Relaxed structures from a DFT study of Ti on Si's site at the Si core of the basal 30° Shockley partial in SiC (P63mc)

They can include metastable forms and reference structures, such as a clean host or a free molecule. Learned potentials proposed many of the starting structures, and made any amorphous part.

The defect in the perfect supercell (C448Si447Ti), relaxed in r2SCAN:
896
Lattice="18.6574 -20.1532 -1.5388 18.6574 20.1532 1.5388 0 0 12.3107" pbc="T T T"
Si 17.767 -17.63 0
C 17.768 -15.736 0
Si 15.991 -15.114 0
Si 21.324 -15.114 0
C 15.992 -13.226 0
C 21.323 -13.225 0
Si 14.215 -12.596 0
Si 19.546 -12.595 0
Si 24.877 -12.595 0
C 14.215 -10.701 0
C 19.546 -10.701 0
C 24.876 -10.701 0
Si 10.662 -10.078 0
Si 15.992 -10.077 0
Si 21.323 -10.077 0
Si 26.653 -10.078 0
C 10.663 -8.19 0
C 15.992 -8.189 0
C 21.323 -8.189 0
C 26.653 -8.189 0
Si 7.11 -7.56 0
Si 12.439 -7.558 0
Si 17.769 -7.558 0
Si 23.099 -7.558 0
Si 28.429 -7.558 0
C 7.113 -5.665 -0.001
C 12.44 -5.664 0
C 17.77 -5.663 0
C 23.099 -5.663 0
C 28.429 -5.664 0
Si 5.337 -5.042 -0.001
Si 10.664 -5.04 0
Si 15.993 -5.04 0
Si 21.323 -5.039 0
Si 26.652 -5.04 0
Si 31.981 -5.04 0
C 5.352 -3.152 -0.01
C 10.665 -3.151 0
C 15.993 -3.151 0
C 21.322 -3.151 0
C 26.651 -3.151 0
C 31.979 -3.151 -0.001
Si 3.578 -2.521 -0.008
Si 8.889 -2.52 -0.001
Si 14.217 -2.52 0
Si 19.546 -2.52 0
Si 24.875 -2.52 0
Si 30.203 -2.52 0
C 3.56 -0.623 -0.001
C 8.887 -0.625 0
C 14.216 -0.625 0
C 19.546 -0.625 0
C 24.875 -0.625 0
C 30.205 -0.625 0
C 35.533 -0.623 -0.003
Si 5.336 0.001 -0.001
Si 10.664 -0.001 0
Si 15.993 -0.002 0
Si 21.322 -0.001 0
Si 26.652 -0.001 0
Si 31.981 -0.001 0
C 18.601 16.966 1.446
Si 18.65 -20.137 1.55
C 18.652 -18.251 1.547
Si 20.435 -17.63 1.539
C 15.103 -15.739 1.539
C 20.434 -15.736 1.539
Si 18.657 -15.114 1.54
C 13.326 -13.227 1.539
C 18.657 -13.225 1.539
C 23.989 -13.226 1.539
Si 16.88 -12.595 1.539
Si 22.211 -12.595 1.539
C 11.55 -10.702 1.539
C 16.881 -10.701 1.539
C 22.211 -10.701 1.539
Si 13.327 -10.078 1.539
Si 18.658 -10.077 1.539
Si 23.988 -10.077 1.539
C 7.998 -8.191 1.539
C 13.327 -8.189 1.539
C 18.657 -8.189 1.539
C 23.988 -8.189 1.539
C 29.318 -8.19 1.539
Si 9.775 -7.559 1.539
Si 15.104 -7.558 1.539
Si 20.434 -7.558 1.539
Si 25.764 -7.558 1.539
C 9.776 -5.664 1.539
C 15.105 -5.663 1.539
C 20.434 -5.663 1.539
C 25.764 -5.664 1.539
C 31.094 -5.664 1.539
Si 8 -5.041 1.539
Si 13.328 -5.04 1.539
Si 18.658 -5.04 1.539
Si 23.987 -5.04 1.539
Si 29.317 -5.04 1.539
C 8.003 -3.152 1.539
C 13.329 -3.151 1.539
C 18.658 -3.151 1.539
C 23.987 -3.151 1.539
C 29.315 -3.151 1.539
Si 6.227 -2.52 1.539
Si 11.553 -2.52 1.539
Si 16.881 -2.52 1.539
Si 22.21 -2.52 1.539
Si 27.539 -2.52 1.539
Si 32.866 -2.52 1.539
C 6.223 -0.625 1.539
C 11.552 -0.625 1.539
C 16.881 -0.625 1.539
C 22.211 -0.625 1.539
C 27.54 -0.625 1.539
C 32.869 -0.625 1.539
C 0.888 -0.523 1.539
Si 2.679 0.015 1.539
Si 7.999 -0.001 1.539
Si 13.328 -0.002 1.539
Si 18.658 -0.002 1.539
Si 23.987 -0.001 1.539
Si 29.317 -0.001 1.539
Si 34.646 -0.001 1.539
C 2.675 1.902 1.539
C 7.998 1.888 1.539
C 13.328 1.887 1.539
C 18.658 1.887 1.539
C 23.988 1.887 1.539
C 29.318 1.888 1.539
C 34.648 1.888 1.539
Si 4.449 2.526 1.539
Si 9.775 2.519 1.539
Si 15.104 2.518 1.539
Si 20.434 2.518 1.539
Si 25.764 2.518 1.539
Si 31.095 2.519 1.539
C 4.446 4.419 1.539
C 9.774 4.413 1.539
C 15.104 4.412 1.539
C 20.434 4.412 1.539
C 25.765 4.413 1.539
C 31.095 4.413 1.539
Si 7.997 5.038 1.539
Si 13.327 5.036 1.539
Si 18.657 5.036 1.539
Si 23.988 5.036 1.539
Si 29.318 5.037 1.539
C 7.996 6.926 1.539
C 13.326 6.925 1.539
C 18.657 6.924 1.539
C 23.988 6.925 1.539
C 29.319 6.926 1.539
Si 11.55 7.556 1.539
Si 16.88 7.555 1.539
Si 22.211 7.555 1.539
Si 27.542 7.556 1.539
C 16.88 9.45 1.539
C 22.212 9.45 1.539
C 11.549 9.451 1.539
C 27.542 9.451 1.539
Si 13.326 10.074 1.539
Si 18.657 10.073 1.539
Si 23.989 10.072 1.538
C 13.325 11.963 1.539
C 18.657 11.961 1.538
C 23.991 11.96 1.537
Si 15.102 12.593 1.539
Si 20.435 12.591 1.538
C 15.101 14.489 1.539
C 20.434 14.487 1.538
Si 18.649 15.096 1.527
Si 16.86 17.632 1.525
Si 17.765 -17.626 3.082
C 17.767 -15.734 3.08
Si 15.99 -15.113 3.078
Si 21.323 -15.114 3.078
C 15.991 -13.225 3.078
C 21.323 -13.226 3.078
Si 14.215 -12.595 3.078
Si 19.546 -12.595 3.078
Si 24.877 -12.595 3.078
C 14.215 -10.701 3.078
C 19.546 -10.7 3.078
C 24.876 -10.701 3.078
Si 10.662 -10.078 3.078
Si 15.992 -10.077 3.078
Si 21.323 -10.077 3.078
Si 26.653 -10.078 3.078
C 10.663 -8.19 3.078
C 15.993 -8.189 3.078
C 21.323 -8.189 3.078
C 26.653 -8.189 3.078
Si 7.11 -7.56 3.078
Si 12.439 -7.558 3.078
Si 17.769 -7.558 3.078
Si 23.099 -7.558 3.078
Si 28.429 -7.558 3.078
C 7.113 -5.665 3.079
C 12.44 -5.664 3.078
C 17.77 -5.663 3.078
C 23.099 -5.663 3.078
C 28.429 -5.664 3.078
Si 5.337 -5.042 3.079
Si 10.664 -5.04 3.078
Si 15.993 -5.04 3.078
Si 21.323 -5.039 3.078
Si 26.652 -5.04 3.078
Si 31.982 -5.04 3.078
C 5.352 -3.152 3.087
C 10.665 -3.151 3.078
C 15.993 -3.151 3.078
C 21.322 -3.151 3.078
C 26.651 -3.151 3.078
C 31.979 -3.151 3.078
Si 3.578 -2.521 3.086
Si 8.889 -2.52 3.078
Si 14.217 -2.52 3.078
Si 19.546 -2.52 3.078
Si 24.875 -2.52 3.078
Si 30.203 -2.52 3.078
C 3.56 -0.623 3.079
C 8.887 -0.625 3.078
C 14.216 -0.625 3.078
C 19.546 -0.625 3.078
C 24.875 -0.625 3.078
C 30.205 -0.625 3.078
C 35.534 -0.623 3.081
Si 5.336 0.001 3.079
Si 10.664 -0.001 3.078
Si 15.993 -0.002 3.078
Si 21.322 -0.001 3.078
Si 26.652 -0.001 3.078
Si 31.981 -0.001 3.078
C 5.334 1.89 3.078
C 10.663 1.887 3.078
C 15.993 1.887 3.078
C 21.323 1.887 3.078
C 26.652 1.887 3.078
C 31.983 1.888 3.078
Si 7.11 2.52 3.078
Si 12.439 2.518 3.078
Si 17.769 2.518 3.078
Si 23.099 2.518 3.078
Si 28.429 2.519 3.078
Si 33.76 2.52 3.078
C 7.109 4.414 3.078
C 12.439 4.413 3.078
C 17.769 4.412 3.078
C 23.1 4.413 3.078
C 28.43 4.413 3.078
Si 5.332 5.04 3.078
Si 10.662 5.037 3.078
Si 15.992 5.036 3.078
Si 21.323 5.036 3.078
Si 26.653 5.037 3.078
Si 31.983 5.038 3.078
C 10.661 6.926 3.078
C 15.992 6.925 3.078
C 21.323 6.925 3.078
C 26.654 6.925 3.078
Si 8.884 7.557 3.078
Si 14.215 7.556 3.078
Si 19.546 7.555 3.078
Si 24.877 7.556 3.078
Si 30.207 7.557 3.078
C 19.546 9.45 3.078
C 24.877 9.45 3.078
C 8.884 9.452 3.078
C 14.214 9.45 3.078
Si 10.661 10.075 3.078
Si 15.991 10.073 3.078
Si 21.323 10.073 3.078
Si 26.654 10.074 3.078
C 15.99 11.961 3.078
C 21.325 11.962 3.078
Si 12.437 12.594 3.078
Si 17.767 12.591 3.078
Si 23.106 12.586 3.078
C 17.767 14.486 3.078
C 23.113 14.475 3.078
Si 15.99 15.113 3.078
Si 21.338 15.096 3.078
C 15.986 17.003 3.078
C 21.434 16.966 3.078
Ti 19.547 17.631 3.078
C 18.656 -18.263 4.618
Si 20.434 -17.633 4.617
C 15.102 -15.738 4.617
C 20.434 -15.738 4.616
Si 18.657 -15.113 4.617
C 13.326 -13.227 4.617
C 18.658 -13.225 4.617
C 23.988 -13.227 4.617
Si 16.88 -12.595 4.617
Si 22.211 -12.595 4.617
C 11.55 -10.702 4.617
C 16.881 -10.701 4.617
C 22.211 -10.701 4.617
Si 13.327 -10.078 4.617
Si 18.658 -10.077 4.617
Si 23.988 -10.077 4.617
C 7.998 -8.19 4.617
C 13.328 -8.189 4.617
C 18.658 -8.188 4.617
C 23.988 -8.189 4.617
C 29.317 -8.19 4.617
Si 9.775 -7.559 4.617
Si 15.104 -7.558 4.617
Si 20.434 -7.558 4.617
Si 25.764 -7.558 4.616
C 9.776 -5.664 4.617
C 15.105 -5.663 4.617
C 20.434 -5.663 4.617
C 25.764 -5.663 4.616
C 31.093 -5.664 4.617
Si 8 -5.04 4.618
Si 13.328 -5.04 4.617
Si 18.658 -5.04 4.617
Si 23.987 -5.039 4.616
Si 29.316 -5.04 4.617
C 8.005 -3.151 4.62
C 13.329 -3.151 4.617
C 18.658 -3.151 4.617
C 23.987 -3.151 4.616
C 29.315 -3.151 4.617
Si 6.231 -2.52 4.622
Si 11.553 -2.52 4.617
Si 16.881 -2.52 4.617
Si 22.21 -2.52 4.616
Si 27.539 -2.52 4.617
Si 32.86 -2.52 4.622
C 0.887 -0.623 4.62
C 6.224 -0.624 4.618
C 11.552 -0.625 4.617
C 16.881 -0.625 4.617
C 22.211 -0.625 4.617
C 27.54 -0.625 4.617
C 32.868 -0.625 4.618
Si 2.667 -0.001 4.617
Si 8 -0.001 4.617
Si 13.328 -0.001 4.617
Si 18.658 -0.002 4.617
Si 23.987 -0.001 4.616
Si 29.316 -0.001 4.617
Si 34.645 0.001 4.619
C 2.666 1.888 4.617
C 7.998 1.888 4.617
C 13.328 1.887 4.617
C 18.658 1.887 4.617
C 23.988 1.887 4.617
C 29.317 1.888 4.617
C 34.647 1.89 4.618
Si 4.443 2.52 4.616
Si 9.775 2.519 4.617
Si 15.104 2.518 4.617
Si 20.434 2.518 4.617
Si 25.764 2.518 4.617
Si 31.094 2.519 4.617
C 4.443 4.414 4.616
C 9.774 4.413 4.617
C 15.104 4.412 4.617
C 20.434 4.413 4.617
C 25.765 4.413 4.616
C 31.095 4.414 4.617
Si 7.997 5.037 4.617
Si 13.327 5.036 4.617
Si 18.657 5.036 4.617
Si 23.988 5.036 4.617
Si 29.318 5.037 4.617
C 7.996 6.926 4.617
C 13.326 6.925 4.617
C 18.657 6.924 4.617
C 23.988 6.925 4.617
C 29.319 6.926 4.617
Si 11.55 7.556 4.617
Si 16.88 7.555 4.617
Si 22.211 7.555 4.617
Si 27.542 7.556 4.617
C 16.88 9.449 4.617
C 22.212 9.45 4.617
C 11.549 9.451 4.617
C 27.542 9.451 4.617
Si 13.326 10.074 4.617
Si 18.657 10.072 4.617
Si 23.989 10.072 4.617
C 13.325 11.963 4.617
C 18.657 11.961 4.618
C 23.991 11.96 4.618
Si 15.102 12.593 4.617
Si 20.435 12.591 4.617
C 15.102 14.489 4.617
C 20.434 14.487 4.617
Si 18.649 15.096 4.629
Si 16.86 17.632 4.631
C 18.601 16.965 4.709
Si 17.767 -17.632 6.155
C 17.768 -15.738 6.155
Si 15.991 -15.114 6.155
Si 21.323 -15.115 6.155
C 15.992 -13.226 6.155
C 21.323 -13.226 6.155
Si 14.215 -12.596 6.155
Si 19.546 -12.594 6.155
Si 24.877 -12.596 6.155
C 14.215 -10.701 6.155
C 19.546 -10.7 6.155
C 24.876 -10.701 6.155
Si 10.662 -10.078 6.155
Si 15.992 -10.077 6.155
Si 21.323 -10.077 6.155
Si 26.653 -10.078 6.155
C 10.663 -8.19 6.156
C 15.993 -8.189 6.155
C 21.323 -8.188 6.155
C 26.652 -8.189 6.155
Si 7.109 -7.559 6.155
Si 12.439 -7.558 6.155
Si 17.769 -7.558 6.155
Si 23.099 -7.558 6.155
Si 28.429 -7.559 6.155
C 7.11 -5.664 6.155
C 12.44 -5.664 6.156
C 17.77 -5.663 6.155
C 23.099 -5.663 6.155
C 28.428 -5.664 6.155
Si 5.333 -5.04 6.155
Si 10.664 -5.04 6.156
Si 15.993 -5.04 6.155
Si 21.323 -5.039 6.155
Si 26.652 -5.04 6.155
Si 31.979 -5.041 6.156
C 5.335 -3.151 6.156
C 10.666 -3.151 6.156
C 15.994 -3.151 6.155
C 21.322 -3.151 6.155
C 26.651 -3.151 6.155
C 31.974 -3.152 6.158
Si 3.558 -2.52 6.157
Si 8.891 -2.52 6.157
Si 14.217 -2.52 6.155
Si 19.546 -2.52 6.155
Si 24.875 -2.52 6.155
Si 30.201 -2.52 6.157
C 3.556 -0.625 6.156
C 8.888 -0.625 6.156
C 14.217 -0.625 6.155
C 19.546 -0.625 6.155
C 24.875 -0.625 6.155
C 30.204 -0.625 6.156
C 35.536 -0.625 6.156
Si -0.002 0.001 6.158
Si 5.333 -0.001 6.156
Si 10.664 -0.001 6.156
Si 15.993 -0.002 6.155
Si 21.323 -0.001 6.155
Si 26.652 -0.001 6.155
Si 31.98 -0.001 6.156
C 5.332 1.888 6.155
C 10.663 1.887 6.156
C 15.993 1.887 6.155
C 21.323 1.887 6.155
C 26.652 1.887 6.155
C 31.982 1.888 6.156
Si 7.109 2.519 6.155
Si 12.439 2.518 6.155
Si 17.769 2.518 6.155
Si 23.099 2.518 6.155
Si 28.429 2.519 6.155
Si 33.758 2.52 6.156
C 7.108 4.414 6.155
C 12.439 4.413 6.155
C 17.769 4.412 6.155
C 23.1 4.413 6.155
C 28.43 4.413 6.155
Si 5.331 5.038 6.155
Si 10.662 5.037 6.155
Si 15.992 5.036 6.155
Si 21.323 5.036 6.155
Si 26.653 5.037 6.155
Si 31.983 5.038 6.156
C 10.661 6.925 6.155
C 15.992 6.924 6.155
C 21.323 6.925 6.155
C 26.654 6.925 6.155
Si 8.884 7.557 6.155
Si 14.215 7.555 6.155
Si 19.546 7.555 6.155
Si 24.877 7.555 6.156
Si 30.207 7.557 6.155
C 14.214 9.449 6.155
C 19.546 9.449 6.155
C 24.877 9.45 6.156
C 8.884 9.451 6.155
Si 10.661 10.075 6.155
Si 15.99 10.072 6.156
Si 21.323 10.073 6.156
Si 26.654 10.074 6.156
C 15.989 11.959 6.156
C 21.324 11.962 6.156
Si 12.437 12.594 6.155
Si 17.765 12.585 6.16
Si 23.101 12.593 6.155
C 17.761 14.473 6.165
C 23.101 14.489 6.155
Si 15.987 15.11 6.159
Si 21.324 15.113 6.156
C 15.972 17.001 6.166
C 21.325 17.003 6.157
Si 19.542 17.633 6.175
C 18.656 -18.263 7.693
Si 20.434 -17.633 7.694
C 15.102 -15.738 7.694
C 20.434 -15.738 7.694
Si 18.657 -15.113 7.693
C 13.326 -13.227 7.694
C 18.658 -13.225 7.694
C 23.988 -13.227 7.694
Si 16.88 -12.595 7.694
Si 22.211 -12.595 7.694
C 11.55 -10.702 7.694
C 16.881 -10.701 7.694
C 22.211 -10.701 7.694
Si 13.327 -10.078 7.694
Si 18.658 -10.077 7.694
Si 23.988 -10.077 7.694
C 7.997 -8.19 7.694
C 13.328 -8.189 7.694
C 18.658 -8.188 7.694
C 23.988 -8.189 7.694
C 29.317 -8.19 7.694
Si 9.774 -7.558 7.694
Si 15.104 -7.558 7.694
Si 20.434 -7.558 7.694
Si 25.764 -7.558 7.694
C 9.775 -5.664 7.694
C 15.105 -5.663 7.694
C 20.434 -5.663 7.694
C 25.764 -5.663 7.694
C 31.091 -5.665 7.694
Si 7.998 -5.04 7.694
Si 13.329 -5.04 7.694
Si 18.658 -5.04 7.694
Si 23.987 -5.039 7.694
Si 29.315 -5.04 7.694
C 8 -3.151 7.694
C 13.33 -3.151 7.694
C 18.658 -3.151 7.694
C 23.987 -3.151 7.694
C 29.312 -3.151 7.694
Si 6.223 -2.52 7.694
Si 11.554 -2.52 7.694
Si 16.881 -2.52 7.694
Si 22.21 -2.52 7.694
Si 27.538 -2.52 7.694
Si 32.866 -2.52 7.694
C 0.889 -0.624 7.694
C 6.222 -0.625 7.694
C 11.552 -0.625 7.694
C 16.881 -0.625 7.694
C 22.21 -0.625 7.694
C 27.539 -0.625 7.694
C 32.87 -0.625 7.694
Si 2.666 0 7.694
Si 7.998 -0.001 7.694
Si 13.329 -0.001 7.694
Si 18.658 -0.002 7.694
Si 23.987 -0.001 7.694
Si 29.316 -0.001 7.694
Si 34.647 -0.001 7.694
C 2.665 1.888 7.694
C 7.997 1.888 7.694
C 13.328 1.887 7.694
C 18.658 1.887 7.694
C 23.988 1.887 7.694
C 29.317 1.888 7.694
C 34.648 1.889 7.694
Si 4.443 2.519 7.694
Si 9.774 2.519 7.694
Si 15.104 2.518 7.694
Si 20.434 2.518 7.694
Si 25.764 2.518 7.694
Si 31.093 2.519 7.694
C 4.442 4.414 7.694
C 9.773 4.413 7.694
C 15.104 4.412 7.694
C 20.434 4.412 7.694
C 25.765 4.413 7.694
C 31.094 4.414 7.694
Si 7.996 5.037 7.694
Si 13.327 5.036 7.694
Si 18.658 5.036 7.694
Si 23.988 5.036 7.694
Si 29.318 5.037 7.694
C 7.996 6.926 7.694
C 13.326 6.925 7.694
C 18.657 6.924 7.694
C 23.988 6.925 7.694
C 29.319 6.926 7.694
Si 11.55 7.556 7.694
Si 16.88 7.555 7.694
Si 22.212 7.556 7.694
Si 27.542 7.556 7.694
C 16.88 9.449 7.694
C 11.549 9.451 7.694
C 22.212 9.45 7.694
C 27.543 9.451 7.694
Si 13.326 10.074 7.694
Si 18.658 10.071 7.695
Si 23.989 10.074 7.694
C 13.325 11.962 7.695
C 18.658 11.959 7.696
C 23.989 11.963 7.694
Si 15.101 12.592 7.695
Si 20.434 12.593 7.694
C 15.098 14.487 7.696
C 20.433 14.489 7.694
Si 18.655 15.111 7.697
C 18.655 17.001 7.708
Si 16.876 17.632 7.697
Si 17.765 -17.626 9.229
C 17.767 -15.734 9.231
Si 15.99 -15.113 9.232
Si 21.323 -15.114 9.233
C 15.991 -13.225 9.233
C 21.323 -13.226 9.233
Si 14.215 -12.595 9.233
Si 19.546 -12.595 9.233
Si 24.877 -12.595 9.233
C 14.215 -10.701 9.233
C 19.546 -10.7 9.233
C 24.876 -10.701 9.233
Si 10.662 -10.078 9.233
Si 15.992 -10.077 9.233
Si 21.323 -10.077 9.233
Si 26.653 -10.078 9.233
C 10.663 -8.19 9.233
C 15.993 -8.189 9.233
C 21.323 -8.189 9.233
C 26.652 -8.189 9.233
Si 7.109 -7.559 9.233
Si 12.439 -7.558 9.233
Si 17.769 -7.558 9.233
Si 23.099 -7.558 9.233
Si 28.429 -7.559 9.233
C 7.11 -5.664 9.233
C 12.44 -5.664 9.233
C 17.77 -5.663 9.233
C 23.099 -5.663 9.233
C 28.428 -5.664 9.233
Si 5.333 -5.04 9.233
Si 10.664 -5.04 9.233
Si 15.993 -5.04 9.233
Si 21.323 -5.04 9.233
Si 26.652 -5.04 9.233
Si 31.979 -5.041 9.232
C 5.335 -3.151 9.232
C 10.666 -3.151 9.232
C 15.994 -3.151 9.233
C 21.322 -3.151 9.233
C 26.651 -3.151 9.233
C 31.974 -3.152 9.23
Si 3.558 -2.52 9.231
Si 8.891 -2.52 9.231
Si 14.217 -2.52 9.233
Si 19.546 -2.52 9.233
Si 24.875 -2.52 9.233
Si 30.201 -2.52 9.232
C 3.556 -0.625 9.232
C 8.888 -0.625 9.232
C 14.217 -0.625 9.233
C 19.546 -0.625 9.233
C 24.875 -0.625 9.233
C 30.204 -0.625 9.233
C 35.536 -0.625 9.232
Si -0.002 0.001 9.231
Si 5.333 -0.001 9.233
Si 10.664 -0.001 9.233
Si 15.993 -0.002 9.233
Si 21.322 -0.002 9.233
Si 26.652 -0.001 9.233
Si 31.98 -0.001 9.232
C 5.332 1.888 9.233
C 10.663 1.887 9.233
C 15.993 1.887 9.233
C 21.323 1.887 9.233
C 26.652 1.887 9.233
C 31.982 1.888 9.233
Si 7.109 2.519 9.233
Si 12.439 2.518 9.233
Si 17.769 2.518 9.233
Si 23.099 2.518 9.233
Si 28.429 2.519 9.233
Si 33.758 2.52 9.232
C 7.108 4.414 9.233
C 12.439 4.413 9.233
C 17.769 4.412 9.233
C 23.1 4.412 9.233
C 28.43 4.413 9.233
Si 5.331 5.038 9.233
Si 10.662 5.037 9.233
Si 15.992 5.036 9.233
Si 21.323 5.036 9.233
Si 26.653 5.037 9.233
Si 31.983 5.038 9.233
C 10.661 6.925 9.233
C 15.992 6.924 9.233
C 21.323 6.924 9.233
C 26.653 6.925 9.233
Si 8.884 7.557 9.233
Si 14.215 7.556 9.233
Si 19.546 7.554 9.233
Si 24.877 7.556 9.233
Si 30.207 7.557 9.233
C 14.214 9.45 9.233
C 19.547 9.448 9.233
C 8.884 9.451 9.233
C 24.877 9.451 9.233
Si 10.66 10.075 9.233
Si 15.991 10.073 9.233
Si 21.323 10.074 9.233
Si 26.654 10.075 9.233
C 15.991 11.961 9.233
C 21.323 11.963 9.233
Si 12.436 12.594 9.233
Si 17.768 12.591 9.233
Si 23.1 12.595 9.233
C 17.766 14.486 9.233
C 23.1 14.49 9.233
Si 15.988 15.111 9.233
Si 21.323 15.113 9.233
C 15.986 17 9.233
C 21.324 17.003 9.233
Si 19.546 17.634 9.233
Si 18.65 -20.138 10.761
C 18.652 -18.251 10.764
Si 20.435 -17.63 10.771
C 15.103 -15.739 10.772
C 20.434 -15.736 10.771
Si 18.657 -15.114 10.771
C 13.326 -13.227 10.772
C 18.657 -13.225 10.772
C 23.989 -13.226 10.771
Si 16.88 -12.595 10.772
Si 22.211 -12.595 10.772
C 11.55 -10.702 10.772
C 16.881 -10.701 10.772
C 22.211 -10.701 10.772
Si 13.327 -10.078 10.772
Si 18.658 -10.077 10.772
Si 23.988 -10.077 10.772
C 7.998 -8.19 10.771
C 13.328 -8.189 10.772
C 18.657 -8.189 10.772
C 23.988 -8.189 10.772
C 29.317 -8.19 10.772
Si 9.775 -7.559 10.772
Si 15.104 -7.558 10.772
Si 20.434 -7.558 10.772
Si 25.764 -7.558 10.772
C 9.776 -5.664 10.771
C 15.105 -5.663 10.772
C 20.434 -5.663 10.772
C 25.764 -5.663 10.772
C 31.093 -5.664 10.772
Si 8 -5.04 10.771
Si 13.328 -5.04 10.772
Si 18.658 -5.04 10.772
Si 23.987 -5.04 10.772
Si 29.316 -5.04 10.772
C 8.005 -3.151 10.769
C 13.329 -3.151 10.772
C 18.658 -3.151 10.772
C 23.987 -3.151 10.772
C 29.315 -3.151 10.772
Si 6.231 -2.52 10.767
Si 11.553 -2.52 10.772
Si 16.881 -2.52 10.772
Si 22.21 -2.52 10.772
Si 27.539 -2.52 10.772
Si 32.86 -2.52 10.767
C 0.887 -0.623 10.769
C 6.224 -0.624 10.77
C 11.552 -0.625 10.772
C 16.881 -0.625 10.772
C 22.211 -0.625 10.772
C 27.54 -0.625 10.772
C 32.868 -0.625 10.771
Si 2.667 -0.001 10.771
Si 8 -0.001 10.771
Si 13.328 -0.002 10.772
Si 18.658 -0.002 10.772
Si 23.987 -0.001 10.772
Si 29.316 -0.001 10.772
Si 34.645 0.001 10.769
C 2.666 1.888 10.772
C 7.998 1.888 10.771
C 13.328 1.887 10.772
C 18.658 1.887 10.772
C 23.988 1.887 10.772
C 29.317 1.888 10.772
C 34.647 1.89 10.77
Si 4.443 2.52 10.772
Si 9.775 2.519 10.772
Si 15.104 2.518 10.772
Si 20.434 2.518 10.772
Si 25.764 2.518 10.772
Si 31.094 2.519 10.772
C 4.443 4.415 10.772
C 9.774 4.413 10.772
C 15.104 4.412 10.772
C 20.434 4.412 10.772
C 25.765 4.413 10.772
C 31.095 4.414 10.772
Si 7.997 5.037 10.772
Si 13.327 5.036 10.772
Si 18.658 5.036 10.772
Si 23.988 5.036 10.772
Si 29.318 5.037 10.772
C 7.996 6.926 10.772
C 13.326 6.925 10.772
C 18.657 6.924 10.772
C 23.988 6.925 10.772
C 29.319 6.926 10.772
Si 11.55 7.556 10.772
Si 16.88 7.555 10.772
Si 22.212 7.556 10.772
Si 27.542 7.556 10.772
C 16.88 9.449 10.772
C 11.549 9.451 10.772
C 22.212 9.45 10.772
C 27.543 9.451 10.772
Si 13.325 10.074 10.772
Si 18.658 10.071 10.771
Si 23.989 10.075 10.772
C 13.325 11.962 10.772
C 18.658 11.959 10.77
C 23.989 11.963 10.772
Si 15.101 12.592 10.771
Si 20.434 12.593 10.772
C 15.098 14.487 10.77
C 20.433 14.489 10.772
Si 18.655 15.111 10.769
C 18.655 17.001 10.758
Si 16.876 17.632 10.769
C 5.334 1.89 12.31
C 10.663 1.887 12.311
C 15.993 1.887 12.311
C 21.323 1.887 12.311
C 26.652 1.887 12.311
C 31.983 1.888 12.311
Si 7.11 2.52 12.31
Si 12.439 2.518 12.311
Si 17.769 2.518 12.311
Si 23.099 2.518 12.311
Si 28.429 2.519 12.311
Si 33.76 2.52 12.31
C 7.109 4.414 12.31
C 12.439 4.413 12.311
C 17.769 4.412 12.311
C 23.1 4.413 12.311
C 28.43 4.413 12.311
Si 5.332 5.04 12.31
Si 10.662 5.037 12.311
Si 15.992 5.036 12.311
Si 21.323 5.036 12.311
Si 26.653 5.037 12.311
Si 31.983 5.038 12.311
C 10.661 6.926 12.311
C 15.992 6.924 12.311
C 21.323 6.925 12.311
C 26.654 6.925 12.311
Si 8.884 7.557 12.311
Si 14.214 7.555 12.311
Si 19.546 7.555 12.311
Si 24.877 7.555 12.31
Si 30.207 7.557 12.311
C 14.214 9.449 12.311
C 19.546 9.449 12.311
C 24.878 9.45 12.31
C 8.884 9.451 12.311
Si 10.661 10.075 12.311
Si 15.99 10.072 12.311
Si 21.323 10.073 12.31
Si 26.654 10.074 12.31
C 15.989 11.959 12.31
C 21.323 11.962 12.31
Si 12.437 12.594 12.311
Si 17.765 12.585 12.306
Si 23.101 12.594 12.311
C 17.761 14.474 12.301
C 23.101 14.489 12.311
Si 15.987 15.111 12.307
Si 21.324 15.114 12.31
C 15.972 17.001 12.3
C 21.325 17.004 12.309
Si 19.542 17.633 12.291
